Relaxed point defects in B6O (R-3m)

Each is one defect in a periodic cell, named by the atoms that it adds and removes. Nearby atoms may have rearranged, and its site needn't be the most stable one. Unless it was free, the lattice is the bulk crystal's, which may come from another functional.

B in place of one O atom (B97O15, charge -1), loosely relaxed in r2SCAN:
112
Lattice="-5.3724 3.1017 8.1865 -5.3724 -3.1017 -8.1865 0 -6.2035 8.1865" pbc="T T T"
B -5.371 -3.104 -6.661
B -6.267 -3.619 -3.457
B -4.479 -3.618 -3.452
B -5.372 -2.071 -3.455
O -5.372 -6.208 -2.598
O -8.062 -1.55 -2.598
O -2.682 -1.55 -2.598
B -5.374 -4.73 -2.389
B -6.782 -2.288 -2.391
B -3.963 -2.287 -2.387
B -6.782 -3.916 -1.747
B -3.965 -3.915 -1.743
B -5.372 -1.474 -1.746
B -5.373 -4.121 -0.687
B -6.256 -2.592 -0.689
B -4.489 -2.591 -0.685
B -6.267 -6.669 0.66
B -4.479 -6.668 0.663
B -5.372 -5.141 0.656
B -8.908 -2.094 0.66
B -7.138 -2.083 0.658
B -3.608 -2.084 0.655
B -1.838 -2.093 0.663
B -8.014 -0.545 0.661
B -2.732 -0.545 0.661
O -8.059 -4.654 1.495
O -2.685 -4.654 1.496
O -5.372 0 1.494
B -5.374 -7.739 1.698
B -6.783 -5.364 1.723
B -3.962 -5.364 1.727
B -8.039 -3.193 1.725
B -2.709 -3.193 1.726
B -9.388 -0.784 1.698
B -1.358 -0.783 1.697
B -6.626 -0.747 1.726
B -4.119 -0.749 1.723
B -6.781 -6.986 2.345
B -3.966 -6.986 2.348
B -9.44 -2.38 2.345
B -1.306 -2.378 2.347
B -8.032 0.06 2.346
B -2.713 0.06 2.345
B -5.372 -4.56 2.374
B -6.637 -2.372 2.376
B -4.109 -2.373 2.374
O -5.374 -3.099 2.631
B -5.373 -7.214 3.399
B -6.268 -5.677 3.423
B -4.477 -5.677 3.426
B -8.051 -2.589 3.425
B -2.695 -2.589 3.424
B -8.934 -1.046 3.399
B -7.156 -1.038 3.426
B -3.589 -1.039 3.424
B -1.81 -1.046 3.4
B -8.952 -5.168 4.761
B -7.171 -5.163 4.76
B -3.575 -5.164 4.756
B -1.794 -5.168 4.765
B -8.057 -3.628 4.758
B -2.688 -3.629 4.758
B -6.26 -0.515 4.756
B -4.486 -0.514 4.76
B -5.373 1.03 4.763
O -5.372 -3.103 5.583
B -8.06 -6.28 5.821
B -2.687 -6.28 5.821
B -9.467 -3.839 5.818
B -6.648 -3.837 5.816
B -4.096 -3.838 5.812
B -1.277 -3.838 5.822
B -5.373 -1.63 5.814
B -6.781 0.813 5.818
B -3.964 0.815 5.822
B -9.466 -5.466 6.476
B -6.648 -5.464 6.46
B -4.098 -5.466 6.456
B -1.28 -5.465 6.48
B -8.055 -3.024 6.458
B -2.688 -3.024 6.458
B -6.782 -0.818 6.457
B -3.964 -0.816 6.46
B -5.372 1.625 6.477
O -5.373 -6.204 6.678
O -8.061 -1.549 6.679
O -2.686 -1.55 6.678
B -8.046 -5.681 7.528
B -2.7 -5.681 7.527
B -8.943 -4.126 7.525
B -7.164 -4.136 7.521
B -3.58 -4.136 7.517
B -1.801 -4.126 7.529
B -5.373 -1.032 7.52
B -6.271 0.503 7.524
B -4.474 0.504 7.529
B -6.261 -3.615 8.85
B -4.485 -3.614 8.854
B -5.373 -2.077 8.851
B -5.374 -4.733 9.91
B -6.784 -2.287 9.908
B -3.961 -2.285 9.911
B -6.791 -3.922 10.55
B -3.956 -3.92 10.553
B -5.372 -1.463 10.551
O -8.066 -4.656 10.752
O -2.682 -4.655 10.752
O -5.373 0.008 10.751
B -5.373 -4.129 11.613
B -6.262 -2.588 11.61
B -4.483 -2.587 11.614
O -5.373 -3.101 14.905

O in place of one B atom (B95O17, charge +3), loosely relaxed in r2SCAN:
112
Lattice="-5.3724 3.1017 8.1865 -5.3724 -3.1017 -8.1865 0 -6.2035 8.1865" pbc="T T T"
O -5.371 -3.09 -6.673
B -6.262 -3.626 -3.437
B -4.48 -3.614 -3.436
B -5.376 -2.078 -3.423
O -5.34 -6.222 -2.625
O -2.68 -1.554 -2.61
O -8.032 -1.544 -2.569
B -5.364 -4.736 -2.381
B -6.756 -2.321 -2.362
B -3.945 -2.288 -2.378
B -6.778 -3.937 -1.725
B -3.961 -3.916 -1.733
B -5.356 -1.505 -1.724
B -5.362 -4.137 -0.668
B -6.252 -2.597 -0.665
B -4.465 -2.594 -0.663
B -6.262 -6.721 0.665
B -4.485 -6.714 0.684
B -5.368 -5.175 0.666
B -8.958 -2.064 0.655
B -7.165 -2.065 0.659
B -3.567 -2.069 0.66
B -1.79 -2.068 0.664
B -8.057 -0.543 0.685
B -2.678 -0.529 0.661
O -2.694 -4.658 1.513
O -8.068 -4.646 1.46
O -5.371 -0.001 1.474
B -5.385 -7.832 1.746
B -6.807 -5.373 1.682
B -3.968 -5.376 1.746
B -8.063 -3.177 1.696
B -2.683 -3.179 1.723
B -9.481 -0.732 1.727
B -6.637 -0.728 1.723
B -4.092 -0.738 1.711
B -1.274 -0.737 1.724
B -6.638 -2.355 2.349
B -6.819 -7.022 2.359
B -3.979 -7.006 2.407
B -5.385 -4.538 2.358
B -9.478 -2.369 2.355
B -4.09 -2.361 2.36
B -1.273 -2.366 2.368
B -8.057 0.09 2.383
B -2.686 0.072 2.361
O -5.375 -3.088 2.59
B -6.301 -5.662 3.38
B -8.04 -2.572 3.386
B -2.685 -2.575 3.423
B -8.945 -1.041 3.425
B -7.157 -1.032 3.419
B -3.573 -1.038 3.415
B -1.796 -1.037 3.424
B -5.42 -7.205 3.46
B -4.524 -5.658 3.459
O -7.318 -5.062 4.587
B -8.961 -5.214 4.711
B -8.028 -3.587 4.707
B -6.256 -0.515 4.743
B -4.473 -0.52 4.743
B -5.367 1.023 4.744
B -3.574 -5.162 4.762
B -1.795 -5.169 4.751
B -2.677 -3.62 4.751
O -5.367 -3.131 5.61
B -2.676 -6.294 5.809
B -9.454 -3.846 5.775
B -4.056 -3.845 5.823
B -1.266 -3.841 5.805
B -5.365 -1.606 5.805
B -6.783 0.815 5.802
B -3.98 0.793 5.806
B -8.103 -6.421 6.022
B -6.554 -3.744 6.004
B -9.476 -5.489 6.446
B -8.042 -3.006 6.446
B -6.776 -0.808 6.448
B -5.374 1.62 6.449
B -4.06 -5.465 6.461
B -1.275 -5.466 6.454
B -2.667 -3.016 6.461
B -3.95 -0.822 6.46
O -5.378 -6.2 6.672
B -6.58 -5.504 6.738
O -8.054 -1.564 6.657
O -2.681 -1.553 6.689
B -2.671 -5.69 7.522
B -8.978 -4.12 7.491
B -3.563 -4.141 7.52
B -1.784 -4.141 7.52
B -5.37 -1.026 7.513
B -6.265 0.516 7.512
B -4.482 0.512 7.514
B -8.084 -5.671 7.577
B -7.189 -4.118 7.576
B -4.478 -3.617 8.845
B -5.376 -2.067 8.843
B -6.244 -3.605 8.87
B -5.373 -4.743 9.907
B -6.791 -2.276 9.915
B -3.964 -2.283 9.883
B -3.964 -3.93 10.535
B -5.37 -1.461 10.543
B -6.791 -3.922 10.568
O -2.697 -4.654 10.777
O -8.074 -4.642 10.808
O -5.367 -0.001 10.78
B -5.369 -4.14 11.604
B -6.253 -2.586 11.613
B -4.472 -2.607 11.573
O -5.359 -3.097 14.844

O in place of one B atom (B95O17, charge +2, atomic moments summing to 0.7 μB), loosely relaxed in r2SCAN:
112
Lattice="-5.3724 3.1017 8.1865 -5.3724 -3.1017 -8.1865 0 -6.2035 8.1865" pbc="T T T"
O -5.378 -3.072 -6.661
B -6.268 -3.62 -3.436
B -4.49 -3.61 -3.438
B -5.382 -2.069 -3.421
O -5.346 -6.223 -2.613
O -8.066 -1.575 -2.552
O -2.69 -1.554 -2.605
B -5.368 -4.737 -2.384
B -6.781 -2.313 -2.361
B -3.955 -2.292 -2.375
B -6.782 -3.933 -1.727
B -3.959 -3.929 -1.74
B -5.366 -1.507 -1.726
B -5.363 -4.138 -0.677
B -6.256 -2.6 -0.665
B -4.468 -2.598 -0.664
B -6.262 -6.709 0.68
B -4.472 -6.705 0.674
B -5.358 -5.172 0.651
B -8.967 -2.056 0.654
B -7.175 -2.059 0.656
B -3.57 -2.062 0.661
B -1.793 -2.059 0.666
B -8.069 -0.531 0.693
B -2.684 -0.52 0.664
O -8.06 -4.637 1.477
O -2.673 -4.647 1.488
O -5.376 -0.002 1.478
B -6.787 -5.354 1.702
B -3.943 -5.37 1.714
B -8.071 -3.165 1.696
B -2.681 -3.172 1.722
B -9.487 -0.721 1.729
B -6.647 -0.727 1.726
B -4.094 -0.731 1.716
B -1.277 -0.726 1.727
B -5.382 -7.808 1.756
B -5.344 -4.527 2.317
B -9.487 -2.357 2.348
B -6.807 -6.984 2.398
B -3.966 -6.996 2.396
B -6.65 -2.353 2.351
B -4.09 -2.352 2.362
B -1.275 -2.359 2.369
B -8.061 0.091 2.384
B -2.684 0.083 2.368
O -5.374 -3.079 2.576
B -6.222 -5.566 3.408
B -4.475 -5.644 3.426
B -8.078 -2.557 3.384
B -2.685 -2.573 3.426
B -8.957 -1.029 3.422
B -7.169 -1.034 3.427
B -3.576 -1.033 3.422
B -1.799 -1.033 3.426
B -5.401 -7.174 3.47
O -6.896 -4.697 4.526
B -8.072 -3.658 4.629
B -9.111 -5.275 4.827
B -3.57 -5.153 4.758
B -1.794 -5.17 4.76
B -2.672 -3.618 4.758
B -6.262 -0.519 4.751
B -4.484 -0.521 4.755
B -5.377 1.021 4.751
O -5.352 -3.103 5.6
B -2.692 -6.29 5.814
B -9.473 -3.886 5.789
B -6.557 -3.863 5.772
B -4.068 -3.834 5.82
B -1.268 -3.841 5.817
B -5.37 -1.621 5.819
B -6.794 0.807 5.808
B -3.984 0.791 5.819
B -8.137 -6.383 5.962
B -8.028 -3.049 6.387
B -6.786 -0.826 6.448
B -9.514 -5.506 6.518
B -4.089 -5.462 6.46
B -1.292 -5.47 6.47
B -2.672 -3.017 6.466
B -3.963 -0.824 6.467
B -5.392 1.61 6.463
O -8.057 -1.592 6.629
O -5.395 -6.215 6.663
B -6.654 -5.571 6.651
O -2.686 -1.551 6.693
B -2.692 -5.682 7.524
B -7.146 -4.158 7.492
B -8.939 -4.112 7.5
B -3.571 -4.137 7.52
B -1.794 -4.136 7.533
B -5.378 -1.03 7.52
B -6.279 0.501 7.517
B -4.497 0.507 7.52
B -8.116 -5.688 7.578
B -6.247 -3.611 8.832
B -4.475 -3.615 8.849
B -5.369 -2.072 8.846
B -5.376 -4.74 9.896
B -6.778 -2.28 9.9
B -3.956 -2.281 9.896
B -6.787 -3.919 10.549
B -3.962 -3.931 10.541
B -5.367 -1.464 10.546
O -8.068 -4.639 10.8
O -2.686 -4.641 10.789
O -5.373 0.001 10.78
B -5.374 -4.149 11.598
B -6.255 -2.587 11.612
B -4.466 -2.618 11.586
O -5.401 -3.118 14.906

One interstitial B atom (B229O38, charge +3), relaxed in r2SCAN:
267
Lattice="0 -12.4069 4.0933 5.3724 0 -12.2798 8.0586 7.7543 8.1865" pbc="T T T"
O 5.366 -0.005 -10.757
B 5.371 -4.589 -9.891
O 5.376 -3.108 -9.648
B 5.376 -7.241 -8.845
B 6.263 -5.697 -8.845
B 7.173 -1.033 -8.838
B 6.263 -9.829 -7.515
B 5.366 -8.292 -7.523
B 7.165 -5.166 -7.524
B 4.492 -0.501 -7.485
B 6.267 -0.509 -7.508
B 5.378 1.038 -7.505
O 5.369 -3.097 -6.681
O 8.063 1.559 -6.674
B 6.783 -8.493 -6.463
B 8.055 -6.285 -6.473
B 6.643 -3.836 -6.464
B 9.336 0.81 -6.463
B 8.064 3.02 -6.466
B 5.378 -10.929 -6.443
B 4.101 -3.838 -6.444
B 5.376 -1.627 -6.443
B 6.787 0.819 -6.449
B 9.49 3.827 -5.875
B 6.789 -10.12 -5.807
B 5.369 -7.677 -5.818
B 4.098 -5.471 -5.805
B 6.642 -5.467 -5.824
B 8.054 -3.02 -5.823
B 3.966 -0.806 -5.793
B 6.788 -0.813 -5.804
B 9.332 -0.816 -5.814
B 5.385 1.642 -5.796
O 5.372 -6.207 -5.591
O 8.061 -1.551 -5.586
O 2.688 -1.547 -5.579
O 10.743 3.104 -5.633
B 6.259 -8.79 -4.754
B 8.053 -5.677 -4.774
B 7.161 -4.137 -4.76
B 8.941 -4.137 -4.774
B 10.745 -1.02 -4.755
B 9.856 0.517 -4.755
B 5.376 -10.329 -4.743
B 4.482 -8.785 -4.749
B 3.577 -4.142 -4.745
B 5.377 -1.022 -4.742
B 4.492 0.523 -4.742
B 6.272 0.518 -4.747
B 8.131 3.644 -4.749
B 8.933 -8.291 -3.461
B 8.031 -6.728 -3.461
B 9.841 -3.591 -3.462
B 3.583 -8.261 -3.416
B 7.157 -8.273 -3.426
B 2.688 -6.72 -3.416
B 4.473 -3.615 -3.419
B 6.253 -3.614 -3.428
B 5.368 -2.072 -3.422
B 10.744 -2.06 -3.427
B 3.58 1.041 -3.422
B 7.181 1.047 -3.428
B 8.963 1.035 -3.419
B 8.087 2.589 -3.416
B 11.66 5.674 -3.289
O 10.744 -6.203 -2.879
O 5.379 -6.202 -2.576
O 2.677 -1.552 -2.579
O 8.062 -1.556 -2.583
O 10.746 3.106 -2.565
B 9.486 -6.928 -2.504
B 10.743 -4.751 -2.503
B 2.695 -9.377 -2.357
B 4.095 -6.931 -2.355
B 6.646 -6.932 -2.372
B 5.361 -4.727 -2.362
B 1.411 -2.28 -2.37
B 3.96 -2.286 -2.361
B 6.776 -2.285 -2.365
B 9.327 -2.29 -2.374
B 12.161 -2.289 -2.373
B 2.69 -0.074 -2.367
B 8.061 -0.078 -2.365
B 6.652 2.369 -2.366
B 3.967 -11.578 -2.345
B 12.02 2.349 -2.345
B 9.472 2.35 -2.344
B 10.745 4.532 -2.271
B 12.192 7.038 -2.272
B 8.059 -6.099 -1.781
B 9.311 -3.929 -1.782
B 12.176 -3.928 -1.781
B 4.106 -8.557 -1.707
B 6.674 -8.553 -1.694
B 2.678 -6.115 -1.708
B 1.384 -3.901 -1.692
B 3.949 -3.91 -1.71
B 6.765 -3.908 -1.728
B 5.371 -1.468 -1.717
B 10.744 -1.505 -1.694
B 4.099 0.738 -1.718
B 6.648 0.736 -1.724
B 9.472 0.718 -1.705
B 12.018 0.717 -1.706
B 8.061 3.166 -1.704
B 9.306 5.371 -1.63
B 12.184 5.372 -1.628
O 5.402 -9.282 -1.466
O 8.058 -4.653 -1.539
O 2.656 -4.632 -1.469
O 5.375 0.003 -1.5
O 10.745 -0.036 -1.467
O 8.055 4.648 -1.462
B 9.074 -7.169 -0.758
B 10.744 -4.274 -0.758
B 2.691 -8.775 -0.654
B 1.794 -7.237 -0.656
B 3.576 -7.23 -0.654
B 7.222 -7.188 -0.657
B 5.368 -4.126 -0.657
B 9.835 -2.66 -0.657
B 11.653 -2.66 -0.656
B 4.479 -2.583 -0.658
B 6.26 -2.588 -0.658
B 0.836 -2.535 -0.655
B 2.684 0.525 -0.66
B 8.057 0.513 -0.659
B 3.575 2.065 -0.661
B 7.169 2.056 -0.658
B 8.95 2.052 -0.646
B 12.54 2.052 -0.648
B 10.746 5.167 -0.609
B 11.645 6.723 -0.608
B 10.752 -6.21 -0.528
B 1.802 -11.364 0.665
B 2.69 -9.824 0.669
B 0.882 -6.708 0.664
B 4.497 -6.717 0.662
B 6.286 -6.705 0.674
B 5.379 -5.171 0.669
B 1.772 -2.054 0.675
B 3.561 -2.067 0.663
B 7.169 -2.075 0.669
B 8.95 -2.092 0.676
B 12.539 -2.092 0.676
B 2.678 -0.519 0.668
B 8.066 -0.538 0.663
B 4.482 2.582 0.661
B 6.262 2.582 0.662
B 9.854 2.584 0.679
B 11.636 2.584 0.679
B 10.745 4.12 0.701
B 9.831 -6.733 0.8
B 10.745 -5.149 0.8
O 5.379 -9.305 1.504
O 2.684 -4.655 1.499
O 8.066 -4.658 1.523
O 5.372 -0.008 1.494
O 10.745 -0.004 1.503
O 8.061 4.652 1.501
B 1.281 -10.037 1.725
B 4.099 -10.039 1.73
B 5.378 -7.836 1.724
B 1.409 -5.386 1.727
B 3.964 -5.389 1.722
B 6.774 -5.387 1.741
B 2.68 -3.185 1.725
B 8.053 -3.174 1.743
B 1.284 -0.735 1.743
B 4.095 -0.738 1.722
B 6.648 -0.741 1.723
B 9.474 -0.74 1.727
B 12.015 -0.74 1.726
B 5.372 1.464 1.719
B 10.745 1.468 1.734
B 6.783 3.913 1.715
B 9.33 3.914 1.742
B 9.3 -5.37 1.819
B 1.289 -11.661 2.363
B 2.688 -9.223 2.373
B 1.412 -7.017 2.368
B 3.963 -7.019 2.365
B 6.773 -7.015 2.385
B 5.367 -4.569 2.376
B 1.284 -2.363 2.387
B 4.092 -2.367 2.368
B 6.641 -2.365 2.378
B 9.461 -2.359 2.388
B 12.027 -2.36 2.389
B 2.691 0.082 2.378
B 8.06 0.075 2.368
B 3.962 2.281 2.363
B 6.783 2.279 2.363
B 9.332 2.28 2.38
B 10.746 4.732 2.391
B 9.475 6.944 2.382
B 10.746 -4.542 2.461
O 2.687 -7.75 2.587
O 5.368 -3.1 2.596
O 10.745 -3.097 2.632
O 8.057 1.547 2.594
O 2.687 1.552 2.603
B 1.795 -10.342 3.433
B 5.366 -7.231 3.431
B 4.477 -5.689 3.428
B 6.256 -5.687 3.438
B 2.689 -2.578 3.433
B 8.054 -2.573 3.44
B 3.58 -1.038 3.432
B 7.166 -1.034 3.432
B 8.948 -1.031 3.438
B 5.372 2.068 3.424
B 10.745 2.068 3.439
B 4.483 3.609 3.411
B 6.261 3.609 3.412
B 9.859 3.608 3.441
B 9.85 -5.686 3.48
B 7.183 4.115 4.726
B 8.085 5.678 4.73
B 5.372 -8.285 4.75
B 3.57 -5.165 4.752
B 7.172 -5.163 4.758
B 8.946 -5.159 4.786
B 2.682 -3.624 4.755
B 8.063 -3.62 4.763
B 4.483 -0.518 4.76
B 6.265 -0.516 4.761
B 9.859 -0.511 4.766
B 5.374 1.023 4.755
B 8.959 4.132 4.765
O 2.683 -7.758 5.588
O 5.373 -3.102 5.592
O 10.75 -3.097 5.603
O 8.058 1.558 5.606
B 6.628 5.477 5.683
B 3.959 -8.494 5.805
B 8.059 -6.284 5.821
B 4.095 -3.836 5.808
B 6.648 -3.834 5.812
B 9.476 -3.829 5.83
B 5.373 -1.631 5.82
B 6.785 0.811 5.818
B 9.337 0.816 5.827
B 8.053 3.018 5.815
B 5.371 -7.676 6.446
B 4.096 -5.468 6.447
B 6.625 3.824 6.406
B 8.058 6.307 6.408
B 6.644 -5.467 6.453
B 8.062 -3.015 6.463
B 6.787 -0.815 6.467
B 9.338 -0.813 6.471
B 5.373 1.614 6.455
O 5.371 -6.203 6.658
O 8.06 -1.548 6.696
B 7.04 5.239 7.43
B 8.06 -5.674 7.514
B 7.172 -4.134 7.509
B 8.95 -4.133 7.528
B 6.262 0.517 7.525
B 7.985 3.642 7.531
B 6.272 -3.59 8.821
B 7.157 1.035 8.859
B 8.033 2.588 8.864
O 8.053 -1.554 9.696
B 8.057 -0.078 9.913
O 8.056 -4.652 10.738
